Relaxed structures: Fm-3m GeTe(110) on Pnma YAlO3(100)

3 cells of GeTe(110) on 2 of YAlO3(100), with [1-1-2] along [010]; the film is strained by +1.1% and +0.4% in the plane and −0.3% along its normal. The learned potential PET-MAD placed the film on the substrate, for up to three pairs of terminations. DFT then relaxed up to 6 Å on each side of the interface, with the rest of the substrate held and the rest of the film rigid, and the same atoms of each slab alone.

The interface (28 Al, 33 Ge, 84 O, 33 Te and 28 Y atoms), relaxed in r2SCAN+rVV10:
206
Lattice="0 7.3587 0 -10.336 0 0 0 0 56" pbc="T T F"
O -6.817 0.122 7.432
O -1.649 0.122 7.432
O -6.818 3.56 7.43
O -1.65 3.56 7.43
Y -7.61 5.521 8.084
Y -2.442 5.521 8.084
O -9.906 1.84 8.152
O -4.738 1.84 8.152
Al -5.29 0.093 8.433
Al -0.122 0.093 8.433
Al -5.291 3.587 8.432
Al -0.123 3.587 8.432
O -5.383 5.519 8.357
O -0.215 5.519 8.357
Y -7.716 1.843 8.511
Y -2.548 1.843 8.511
O -8.835 3.975 9.39
O -3.667 3.975 9.39
O -8.834 7.061 9.391
O -3.666 7.061 9.391
O -6.205 0.306 9.989
O -1.037 0.306 9.989
O -6.207 3.371 9.987
O -1.039 3.371 9.987
Y -10.219 5.519 10.7
Y -5.051 5.519 10.7
O -8.184 1.84 10.878
O -3.016 1.84 10.878
Al -7.756 0.017 10.989
Al -2.588 0.017 10.989
Al -7.756 3.662 10.989
Al -2.588 3.662 10.989
O -7.33 5.519 11.073
O -2.162 5.519 11.073
Y -5.219 1.84 11.317
Y -0.051 1.84 11.317
O -9.259 4.005 12.112
O -4.091 4.005 12.112
O -9.258 7.032 12.113
O -4.09 7.032 12.113
O -6.686 0.322 12.571
O -1.518 0.322 12.571
O -6.686 3.357 12.571
O -1.518 3.357 12.571
Y -7.813 5.519 13.393
Y -2.645 5.519 13.393
O -9.907 1.84 13.558
O -4.739 1.84 13.558
Al -5.168 0 13.669
Al 0 0 13.669
Al -5.168 3.679 13.669
Al 0 3.679 13.669
O -5.597 5.519 13.781
O -0.429 5.519 13.781
Y -7.691 1.84 13.946
Y -2.523 1.84 13.946
O -8.818 4.001 14.767
O -3.65 4.001 14.767
O -8.818 7.037 14.767
O -3.65 7.037 14.767
O -6.234 0.322 15.226
O -1.066 0.322 15.226
O -6.234 3.357 15.226
O -1.066 3.357 15.226
Y -10.275 5.519 16.047
Y -5.107 5.519 16.047
O -8.181 1.84 16.212
O -3.013 1.84 16.212
Al -7.752 0 16.323
Al -2.584 0 16.323
Al -7.752 3.679 16.323
Al -2.584 3.679 16.323
O -7.323 5.519 16.435
O -2.155 5.519 16.435
Y -5.229 1.84 16.6
Y -0.061 1.84 16.6
O -9.27 4.001 17.421
O -4.102 4.001 17.421
O -9.27 7.037 17.421
O -4.102 7.037 17.421
O -6.686 0.322 17.88
O -1.518 0.322 17.88
O -6.686 3.357 17.88
O -1.518 3.357 17.88
Y -7.813 5.519 18.701
Y -2.645 5.519 18.701
O -9.907 1.84 18.866
O -4.739 1.84 18.866
Al -5.168 0 18.978
Al 0 0 18.978
Al -5.168 3.679 18.978
Al 0 3.679 18.978
O -5.597 5.519 19.089
O -0.429 5.519 19.089
Y -7.691 1.84 19.254
Y -2.523 1.84 19.254
O -8.802 3.997 20.05
O -3.642 4.004 20.076
O -8.812 7.036 20.069
O -3.631 7.043 20.053
O -6.234 3.356 20.544
O -6.236 0.32 20.551
O -1.059 0.321 20.563
O -1.06 3.37 20.565
Y -10.281 5.526 21.322
Y -5.111 5.516 21.316
O -8.181 1.835 21.544
O -2.986 1.849 21.55
Al -7.758 3.677 21.633
Al -7.75 0.003 21.651
Al -2.566 3.694 21.673
Al -2.583 7.353 21.656
O -7.322 5.52 21.752
O -2.14 5.526 21.796
Y -5.238 1.837 21.923
Y -0.102 1.852 21.973
O -9.323 3.974 22.629
O -4.16 7.067 22.611
O -4.086 4.021 22.695
O -9.272 7.043 22.701
O -6.675 3.379 23.239
O -6.704 0.313 23.302
O -1.523 0.313 23.295
O -1.529 3.363 23.338
Y -7.75 5.499 24.038
Y -2.614 5.53 24.138
O -4.866 1.874 24.193
Al -10.209 3.77 24.232
Al -5.076 3.75 24.171
Al -10.251 7.27 24.209
Al -5.07 7.298 24.182
O -10.046 1.82 24.282
O -5.583 5.514 24.44
O -0.434 5.527 24.445
Y -2.657 1.804 24.733
Y -7.823 1.874 24.689
O -8.626 3.854 25.114
O -3.563 7.24 25.129
O -8.799 7.164 25.344
O -3.642 3.814 25.371
Ge -4.571 4 27.235
Ge -8.37 6.545 27.195
Te -6.602 1.242 27.428
Ge -1.361 1.56 27.639
Te -10.247 3.755 27.603
Te -3.035 6.1 27.732
Te -10.153 0.052 29.326
Te -3.263 2.442 29.367
Ge -8.279 2.651 29.449
Ge -4.769 7.357 29.5
Te -6.685 4.928 29.559
Ge -1.377 5.03 29.568
Ge -4.981 3.919 31.646
Ge -8.182 6.244 31.643
Te -6.716 1.206 31.665
Te -3.304 6.126 31.732
Ge -1.384 1.405 31.798
Te -10.096 3.604 31.752
Ge -8.414 2.445 33.751
Te -3.246 2.445 33.751
Te -6.691 4.897 33.751
Ge -1.523 4.897 33.751
Te -10.137 7.35 33.751
Ge -4.969 7.35 33.751
Te -6.691 1.218 35.846
Ge -1.523 1.218 35.846
Te -10.137 3.671 35.846
Ge -4.969 3.671 35.846
Ge -8.414 6.124 35.846
Te -3.246 6.124 35.846
Ge -8.414 2.445 37.941
Te -3.246 2.445 37.941
Te -6.691 4.897 37.941
Ge -1.523 4.897 37.941
Te -10.137 7.35 37.941
Ge -4.969 7.35 37.941
Te -6.691 1.218 40.037
Ge -1.523 1.218 40.037
Te -10.137 3.671 40.037
Ge -4.969 3.671 40.037
Ge -8.414 6.124 40.037
Te -3.246 6.124 40.037
Ge -8.414 2.445 42.132
Te -3.246 2.445 42.132
Te -6.691 4.897 42.132
Ge -1.523 4.897 42.132
Te -10.137 7.35 42.132
Ge -4.969 7.35 42.132
Ge -1.41 1.399 44.08
Ge -4.855 3.852 44.08
Ge -8.3 6.305 44.08
Te -6.726 1.166 44.158
Te -10.171 3.619 44.158
Te -3.28 6.071 44.158
Te -3.283 2.384 46.393
Te -6.729 4.837 46.393
Te -10.174 7.29 46.393
Ge -4.92 0.054 46.615
Ge -8.366 2.507 46.615
Ge -1.475 4.96 46.615
Ge -1.421 1.368 48.218
Ge -4.867 3.821 48.218
Ge -8.312 6.274 48.218
Te -6.742 1.135 48.492
Te -10.188 3.588 48.492
Te -3.297 6.041 48.492

The strained slab of Fm-3m GeTe(110) alone (33 Ge and 33 Te atoms), relaxed in r2SCAN+rVV10:
66
Lattice="0 7.3587 0 -10.336 0 0 0 0 34.56" pbc="T T F"
Te -6.691 1.236 6.789
Te -10.135 3.688 6.79
Te -3.245 6.141 6.79
Ge -1.352 1.492 7.02
Ge -4.798 3.944 7.02
Ge -8.243 6.398 7.02
Ge -4.87 0.137 8.647
Ge -8.315 2.59 8.648
Ge -1.424 5.042 8.649
Te -10.132 0.033 8.85
Te -3.241 2.486 8.849
Te -6.687 4.939 8.849
Te -6.676 1.269 11.044
Te -10.122 3.721 11.044
Te -3.231 6.174 11.044
Ge -1.346 1.505 11.136
Ge -4.791 3.959 11.136
Ge -8.236 6.412 11.136
Te -10.098 0.076 13.086
Ge -4.93 0.076 13.086
Ge -8.375 2.529 13.086
Te -3.207 2.529 13.086
Te -6.652 4.982 13.086
Ge -1.484 4.982 13.086
Te -6.652 1.302 15.181
Ge -1.484 1.302 15.181
Te -10.098 3.755 15.181
Ge -4.93 3.755 15.181
Ge -8.375 6.208 15.181
Te -3.207 6.208 15.181
Te -10.098 0.076 17.277
Ge -4.93 0.076 17.277
Ge -8.375 2.529 17.277
Te -3.207 2.529 17.277
Te -6.652 4.982 17.277
Ge -1.484 4.982 17.277
Te -6.652 1.302 19.372
Ge -1.484 1.302 19.372
Te -10.098 3.755 19.372
Ge -4.93 3.755 19.372
Ge -8.375 6.208 19.372
Te -3.207 6.208 19.372
Te -10.098 0.076 21.468
Ge -4.93 0.076 21.468
Ge -8.375 2.529 21.468
Te -3.207 2.529 21.468
Te -6.652 4.982 21.468
Ge -1.484 4.982 21.468
Ge -1.371 1.483 23.415
Ge -4.816 3.936 23.415
Ge -8.261 6.389 23.415
Te -6.687 1.25 23.494
Te -10.132 3.703 23.494
Te -3.241 6.155 23.494
Te -10.135 0.015 25.728
Te -3.244 2.468 25.728
Te -6.69 4.921 25.728
Ge -4.881 0.139 25.95
Ge -8.326 2.591 25.95
Ge -1.436 5.044 25.95
Ge -1.383 1.452 27.553
Ge -4.828 3.905 27.553
Ge -8.273 6.358 27.553
Te -6.703 1.219 27.828
Te -10.149 3.672 27.828
Te -3.258 6.125 27.828
